Relaxed surfaces of Pd2Au5Zn (Pbam)

Miller indices refer to the conventional cell with roughly a = 5.7 Å, b = 11.5 Å, c = 4.0 Å. A slab's termination, or an adsorbate's site, needn't be the most stable one. Unless it was free, the lattice is the bulk crystal's, which may come from another functional.

A (201) slab (40 Au, 16 Pd and 8 Zn atoms), relaxed in RPBE:
64
Lattice="9.9946 0 0 0 11.7024 0 0 0 21.5679" pbc="T T F"
Au 7.517 1.489 7.106
Au 0.005 2.878 7.118
Au 5.003 2.974 7.118
Au 2.52 4.362 7.106
Au 0.078 5.857 7.184
Au 0.121 8.792 7.234
Au 5.118 8.761 7.234
Au 5.075 11.697 7.184
Pd 2.456 1.383 7.272
Pd 7.453 4.469 7.272
Au 7.602 7.358 7.251
Au 2.605 10.196 7.251
Zn 5.084 5.87 7.355
Pd 2.64 7.183 7.403
Pd 7.637 10.371 7.403
Zn 0.086 11.684 7.355
Pd 9.188 1.382 9.493
Au 6.712 2.87 9.539
Au 1.715 2.981 9.539
Pd 4.191 4.469 9.493
Zn 6.748 0.021 9.582
Au 4.241 1.467 9.562
Au 9.238 4.384 9.562
Zn 1.75 5.83 9.582
Au 6.788 5.868 9.652
Pd 9.351 7.23 9.693
Au 4.344 7.346 9.657
Au 1.838 8.734 9.665
Au 6.835 8.819 9.665
Au 9.341 10.208 9.657
Pd 4.354 10.323 9.693
Au 1.791 11.685 9.652
Au 8.471 0.017 11.916
Pd 5.909 1.379 11.875
Au 0.921 1.494 11.911
Au 3.427 2.883 11.903
Au 8.424 2.968 11.903
Au 5.918 4.357 11.911
Pd 0.912 4.472 11.875
Au 3.474 5.834 11.916
Zn 8.512 5.872 11.986
Au 1.024 7.319 12.006
Au 8.548 8.721 12.029
Au 3.55 8.832 12.029
Au 6.021 10.235 12.006
Zn 3.515 11.681 11.986
Pd 6.071 7.233 12.075
Pd 1.074 10.32 12.075
Zn 0.182 0.018 14.213
Pd 2.625 1.332 14.165
Pd 7.623 4.52 14.165
Zn 5.179 5.833 14.213
Au 7.657 1.507 14.317
Au 0.147 2.91 14.334
Au 5.144 2.941 14.334
Au 2.66 4.345 14.317
Pd 2.809 7.234 14.296
Pd 7.807 10.32 14.296
Au 5.187 0.005 14.384
Au 0.19 5.846 14.384
Au 5.26 8.729 14.45
Au 0.262 8.825 14.45
Au 7.742 7.34 14.462
Au 2.745 10.214 14.462

A (201) slab with H added as an adsorbate (40 Au, 1 H, 16 Pd and 8 Zn atoms), relaxed in RPBE with the first 32 atoms held:
65
Lattice="9.9946 0 0 0 11.7024 0 0 0 21.5679" pbc="T T F"
Au 7.517 1.489 5.856
Au 0.005 2.878 5.868
Au 5.003 2.974 5.868
Au 2.52 4.362 5.856
Au 0.078 5.857 5.934
Au 5.075 11.697 5.934
Pd 2.456 1.383 6.022
Pd 7.453 4.469 6.022
Au 7.602 7.358 6.001
Au 0.121 8.792 5.984
Au 5.118 8.761 5.984
Au 2.605 10.196 6.001
Zn 5.084 5.87 6.105
Zn 0.086 11.684 6.105
Pd 2.64 7.183 6.153
Pd 7.637 10.371 6.153
Pd 9.188 1.382 8.243
Pd 4.191 4.469 8.243
Zn 6.748 0.021 8.332
Au 4.241 1.467 8.312
Au 6.712 2.87 8.289
Au 1.715 2.981 8.289
Au 9.238 4.384 8.312
Zn 1.75 5.83 8.332
Au 6.788 5.868 8.402
Pd 9.351 7.23 8.443
Au 4.344 7.346 8.407
Au 1.838 8.734 8.415
Au 6.835 8.819 8.415
Au 9.341 10.208 8.407
Pd 4.354 10.323 8.443
Au 1.791 11.685 8.402
Pd 5.897 1.373 10.63
Au 8.417 2.961 10.649
Pd 0.905 4.461 10.628
Au 8.452 0.01 10.66
Au 0.915 1.485 10.667
Au 3.418 2.873 10.663
Au 5.906 4.348 10.656
Au 3.459 5.831 10.661
Zn 8.5 5.859 10.733
Zn 3.493 11.69 10.688
Pd 6.049 7.225 10.822
Au 1.006 7.309 10.751
Au 8.526 8.712 10.771
Au 3.525 8.845 10.791
Au 5.994 10.238 10.77
Pd 1.048 10.311 10.829
Pd 2.632 1.294 12.94
Pd 7.616 4.502 12.918
Zn 0.15 0.014 12.967
Zn 5.159 5.81 12.971
Pd 2.767 7.233 13.044
Pd 7.776 10.306 13.042
Au 7.657 1.492 13.071
Au 0.145 2.896 13.089
Au 5.148 2.964 13.103
Au 2.656 4.348 13.071
Au 0.175 5.825 13.143
Au 7.743 7.317 13.211
Au 5.256 8.665 13.199
Au 0.237 8.806 13.199
Au 5.219 11.698 13.201
Au 2.71 10.155 13.276
H 3.476 0.068 13.961

A (201) slab with H added as an adsorbate (40 Au, 1 H, 16 Pd and 8 Zn atoms), relaxed in RPBE with the first 32 atoms held:
65
Lattice="9.9946 0 0 0 11.7024 0 0 0 21.5679" pbc="T T F"
Au 7.517 1.489 5.856
Au 0.005 2.878 5.868
Au 5.003 2.974 5.868
Au 2.52 4.362 5.856
Au 0.078 5.857 5.934
Au 5.075 11.697 5.934
Pd 2.456 1.383 6.022
Pd 7.453 4.469 6.022
Au 7.602 7.358 6.001
Au 0.121 8.792 5.984
Au 5.118 8.761 5.984
Au 2.605 10.196 6.001
Zn 5.084 5.87 6.105
Zn 0.086 11.684 6.105
Pd 2.64 7.183 6.153
Pd 7.637 10.371 6.153
Pd 9.188 1.382 8.243
Pd 4.191 4.469 8.243
Zn 6.748 0.021 8.332
Au 4.241 1.467 8.312
Au 6.712 2.87 8.289
Au 1.715 2.981 8.289
Au 9.238 4.384 8.312
Zn 1.75 5.83 8.332
Au 6.788 5.868 8.402
Pd 9.351 7.23 8.443
Au 4.344 7.346 8.407
Au 1.838 8.734 8.415
Au 6.835 8.819 8.415
Au 9.341 10.208 8.407
Pd 4.354 10.323 8.443
Au 1.791 11.685 8.402
Pd 5.899 1.374 10.619
Au 3.421 2.884 10.644
Au 8.412 2.963 10.65
Pd 0.901 4.464 10.626
Au 8.447 0.012 10.659
Au 0.916 1.485 10.679
Au 5.903 4.347 10.668
Au 3.461 5.836 10.662
Zn 8.501 5.866 10.731
Zn 3.493 11.685 10.706
Pd 6.051 7.229 10.822
Au 1.009 7.316 10.754
Au 8.528 8.712 10.772
Au 3.532 8.835 10.776
Au 5.995 10.239 10.767
Pd 1.048 10.321 10.825
Pd 2.64 1.35 12.939
Pd 7.603 4.506 12.92
Zn 0.153 0.012 12.966
Zn 5.166 5.831 12.972
Pd 2.784 7.242 13.044
Pd 7.771 10.306 13.043
Au 7.665 1.491 13.067
Au 0.133 2.914 13.085
Au 5.157 2.99 13.143
Au 2.638 4.369 13.056
Au 0.158 5.844 13.135
Au 7.719 7.327 13.215
Au 5.238 8.713 13.208
Au 0.227 8.816 13.2
Au 2.703 10.208 13.2
Au 5.203 11.647 13.195
H 4.178 1.379 13.825

A (201) slab with H added as an adsorbate (40 Au, 1 H, 16 Pd and 8 Zn atoms), relaxed in RPBE with the first 32 atoms held:
65
Lattice="9.9946 0 0 0 11.7024 0 0 0 21.5679" pbc="T T F"
Au 7.517 1.489 5.856
Au 0.005 2.878 5.868
Au 5.003 2.974 5.868
Au 2.52 4.362 5.856
Au 0.078 5.857 5.934
Au 5.075 11.697 5.934
Pd 2.456 1.383 6.022
Pd 7.453 4.469 6.022
Au 7.602 7.358 6.001
Au 0.121 8.792 5.984
Au 5.118 8.761 5.984
Au 2.605 10.196 6.001
Zn 5.084 5.87 6.105
Zn 0.086 11.684 6.105
Pd 2.64 7.183 6.153
Pd 7.637 10.371 6.153
Pd 9.188 1.382 8.243
Pd 4.191 4.469 8.243
Zn 6.748 0.021 8.332
Au 4.241 1.467 8.312
Au 6.712 2.87 8.289
Au 1.715 2.981 8.289
Au 9.238 4.384 8.312
Zn 1.75 5.83 8.332
Au 6.788 5.868 8.402
Pd 9.351 7.23 8.443
Au 4.344 7.346 8.407
Au 1.838 8.734 8.415
Au 6.835 8.819 8.415
Au 9.341 10.208 8.407
Pd 4.354 10.323 8.443
Au 1.791 11.685 8.402
Pd 5.898 1.375 10.623
Au 3.417 2.884 10.65
Pd 0.904 4.475 10.626
Au 8.45 0.013 10.665
Au 0.897 1.501 10.652
Au 8.412 2.969 10.653
Au 5.904 4.359 10.658
Au 3.459 5.841 10.672
Zn 8.497 5.869 10.729
Zn 3.499 11.676 10.732
Pd 6.054 7.237 10.827
Au 1.015 7.323 10.761
Au 8.538 8.722 10.772
Au 3.531 8.836 10.766
Au 5.996 10.222 10.77
Pd 1.059 10.331 10.839
Pd 2.595 1.318 12.898
Pd 7.611 4.512 12.918
Zn 0.165 0.024 12.976
Zn 5.178 5.815 12.971
Pd 7.765 10.304 13.044
Au 5.171 0.042 13.131
Au 7.658 1.497 13.076
Au 0.132 2.915 13.094
Au 5.127 2.952 13.095
Au 2.648 4.354 13.061
Au 0.176 5.844 13.133
Pd 2.79 7.264 13.087
Au 7.731 7.329 13.202
Au 0.219 8.824 13.213
Au 5.28 8.72 13.261
Au 2.703 10.244 13.272
H 3.513 8.644 13.977

A (201) slab with S added as an adsorbate (40 Au, 16 Pd, 1 S and 8 Zn atoms), relaxed in RPBE with the first 32 atoms held:
65
Lattice="9.9946 0 0 0 11.7024 0 0 0 21.5679" pbc="T T F"
Au 7.517 1.489 5.856
Au 0.005 2.878 5.868
Au 5.003 2.974 5.868
Au 2.52 4.362 5.856
Au 0.078 5.857 5.934
Au 5.075 11.697 5.934
Pd 2.456 1.383 6.022
Pd 7.453 4.469 6.022
Au 7.602 7.358 6.001
Au 0.121 8.792 5.984
Au 5.118 8.761 5.984
Au 2.605 10.196 6.001
Zn 5.084 5.87 6.105
Zn 0.086 11.684 6.105
Pd 2.64 7.183 6.153
Pd 7.637 10.371 6.153
Pd 9.188 1.382 8.243
Pd 4.191 4.469 8.243
Zn 6.748 0.021 8.332
Au 4.241 1.467 8.312
Au 6.712 2.87 8.289
Au 1.715 2.981 8.289
Au 9.238 4.384 8.312
Zn 1.75 5.83 8.332
Au 6.788 5.868 8.402
Pd 9.351 7.23 8.443
Au 4.344 7.346 8.407
Au 1.838 8.734 8.415
Au 6.835 8.819 8.415
Au 9.341 10.208 8.407
Pd 4.354 10.323 8.443
Au 1.791 11.685 8.402
Au 8.461 0.014 10.648
Au 0.909 1.504 10.646
Au 8.392 2.961 10.637
Pd 5.88 1.407 10.665
Au 3.417 2.917 10.693
Au 5.888 4.367 10.704
Pd 0.912 4.46 10.659
Au 3.476 5.836 10.721
Zn 8.5 5.868 10.715
Au 1.025 7.311 10.737
Au 6.016 10.251 10.727
Zn 3.503 11.698 10.719
Pd 6.064 7.241 10.825
Au 8.552 8.729 10.763
Au 3.546 8.833 10.771
Pd 1.068 10.328 10.826
Pd 2.584 1.295 12.891
Pd 7.665 4.526 12.88
Zn 0.176 0.013 12.977
Pd 2.738 7.312 13.043
Pd 7.791 10.305 13.037
Au 7.711 1.435 13.072
Au 0.098 2.901 13.061
Au 0.129 5.907 13.116
Zn 5.32 6.065 13.081
Au 5.172 11.658 13.126
Au 5.228 2.775 13.166
Au 2.485 4.37 13.158
Au 7.732 7.39 13.213
Au 0.241 8.844 13.206
Au 5.236 8.788 13.2
Au 2.718 10.215 13.222
S 4.435 4.559 14.595

A (201) slab with S added as an adsorbate (40 Au, 16 Pd, 1 S and 8 Zn atoms), relaxed in RPBE with the first 32 atoms held:
65
Lattice="9.9946 0 0 0 11.7024 0 0 0 21.5679" pbc="T T F"
Au 7.517 1.489 5.856
Au 0.005 2.878 5.868
Au 5.003 2.974 5.868
Au 2.52 4.362 5.856
Au 0.078 5.857 5.934
Au 5.075 11.697 5.934
Pd 2.456 1.383 6.022
Pd 7.453 4.469 6.022
Au 7.602 7.358 6.001
Au 0.121 8.792 5.984
Au 5.118 8.761 5.984
Au 2.605 10.196 6.001
Zn 5.084 5.87 6.105
Zn 0.086 11.684 6.105
Pd 2.64 7.183 6.153
Pd 7.637 10.371 6.153
Pd 9.188 1.382 8.243
Pd 4.191 4.469 8.243
Zn 6.748 0.021 8.332
Au 4.241 1.467 8.312
Au 6.712 2.87 8.289
Au 1.715 2.981 8.289
Au 9.238 4.384 8.312
Zn 1.75 5.83 8.332
Au 6.788 5.868 8.402
Pd 9.351 7.23 8.443
Au 4.344 7.346 8.407
Au 1.838 8.734 8.415
Au 6.835 8.819 8.415
Au 9.341 10.208 8.407
Pd 4.354 10.323 8.443
Au 1.791 11.685 8.402
Au 8.446 0.015 10.648
Pd 5.894 1.372 10.635
Au 8.423 2.954 10.644
Pd 0.912 4.467 10.617
Au 0.929 1.481 10.683
Au 3.436 2.863 10.677
Au 5.913 4.336 10.694
Au 3.486 5.827 10.661
Zn 8.529 5.879 10.698
Au 1.031 7.315 10.749
Zn 3.493 11.697 10.721
Pd 6.093 7.229 10.808
Au 8.551 8.714 10.765
Au 3.549 8.828 10.765
Au 5.999 10.242 10.796
Pd 1.058 10.322 10.817
Pd 7.685 4.574 12.88
Zn 0.161 0.019 12.962
Pd 2.551 1.341 12.968
Au 7.713 1.486 13.049
Au 2.624 4.389 13.028
Zn 5.214 5.895 12.974
Pd 2.81 7.245 13.044
Pd 7.84 10.285 13.04
Au 0.123 2.962 13.089
Au 5.263 3.155 13.218
Au 0.198 5.881 13.15
Au 7.773 7.361 13.234
Au 5.269 8.665 13.205
Au 0.276 8.824 13.205
Au 2.737 10.186 13.164
Au 5.297 11.587 13.215
S 4.209 1.508 14.616

A (201) slab with S added as an adsorbate (40 Au, 16 Pd, 1 S and 8 Zn atoms), relaxed in RPBE with the first 32 atoms held:
65
Lattice="9.9946 0 0 0 11.7024 0 0 0 21.5679" pbc="T T F"
Au 7.517 1.489 5.856
Au 0.005 2.878 5.868
Au 5.003 2.974 5.868
Au 2.52 4.362 5.856
Au 0.078 5.857 5.934
Au 5.075 11.697 5.934
Pd 2.456 1.383 6.022
Pd 7.453 4.469 6.022
Au 7.602 7.358 6.001
Au 0.121 8.792 5.984
Au 5.118 8.761 5.984
Au 2.605 10.196 6.001
Zn 5.084 5.87 6.105
Zn 0.086 11.684 6.105
Pd 2.64 7.183 6.153
Pd 7.637 10.371 6.153
Pd 9.188 1.382 8.243
Pd 4.191 4.469 8.243
Zn 6.748 0.021 8.332
Au 4.241 1.467 8.312
Au 6.712 2.87 8.289
Au 1.715 2.981 8.289
Au 9.238 4.384 8.312
Zn 1.75 5.83 8.332
Au 6.788 5.868 8.402
Pd 9.351 7.23 8.443
Au 4.344 7.346 8.407
Au 1.838 8.734 8.415
Au 6.835 8.819 8.415
Au 9.341 10.208 8.407
Pd 4.354 10.323 8.443
Au 1.791 11.685 8.402
Pd 5.907 1.37 10.608
Au 3.436 2.912 10.631
Au 8.446 2.948 10.633
Pd 0.921 4.488 10.602
Au 0.941 1.473 10.69
Au 5.935 4.358 10.659
Au 3.467 5.835 10.654
Zn 8.5 5.867 10.723
Zn 3.51 11.682 10.734
Au 8.488 11.697 10.706
Pd 6.048 7.242 10.804
Au 0.999 7.341 10.791
Au 8.535 8.74 10.797
Au 3.53 8.831 10.769
Au 6.019 10.232 10.765
Pd 1.061 10.315 10.844
Pd 2.709 1.397 12.918
Pd 7.654 4.472 12.916
Au 7.619 1.537 13.014
Zn 5.205 5.812 12.968
Pd 2.835 7.196 13.041
Au 5.183 0.031 13.128
Zn 0.367 0.182 13.1
Au 0.167 2.922 13.086
Au 5.154 2.974 13.097
Au 2.689 4.351 13.087
Au 0.195 5.78 13.139
Pd 7.678 10.291 13.101
Au 7.694 7.258 13.158
Au 5.236 8.698 13.189
Au 2.797 10.237 13.177
Au 0.369 8.64 13.288
S 9.44 10.408 14.624
